Relaxed structures from a DFT study of gaseous RuH2F2; name: difluorodihydridoruthenium

They can include metastable forms and fragments. An ion may have rearranged or come apart. Learned potentials proposed many of the starting structures.

The neutral form of RuH2F2 (2 F, 2 H and 1 Ru atoms, triplet), relaxed in ωB97X-D3(BJ):
5
pbc="F F F"
Ru 0.332 0.074 0.132
H -0.325 -0.868 -0.891
H -1.12 0.547 0.317
F 0.317 -1.127 1.528
F 0.796 1.374 -1.087

The cation of RuH2F2 (2 F, 2 H and 1 Ru atoms, charge +1, quartet), relaxed in ωB97X-D3(BJ):
5
pbc="F F F"
Ru 0.369 0.51 -0.407
H 0.667 -1.002 -0.545
H -1.491 -0.61 1.5
F -1.132 0.151 1.081
F 1.587 0.952 -1.629

The anion of RuH2F2 (2 F, 2 H and 1 Ru atoms, charge -1, doublet), relaxed in ωB97X-D3(BJ):
5
pbc="F F F"
Ru 0.206 0.044 0.081
H -0.302 -0.977 -0.987
H -1.193 0.659 0.404
F 0.386 -1.169 1.624
F 0.903 1.442 -1.122
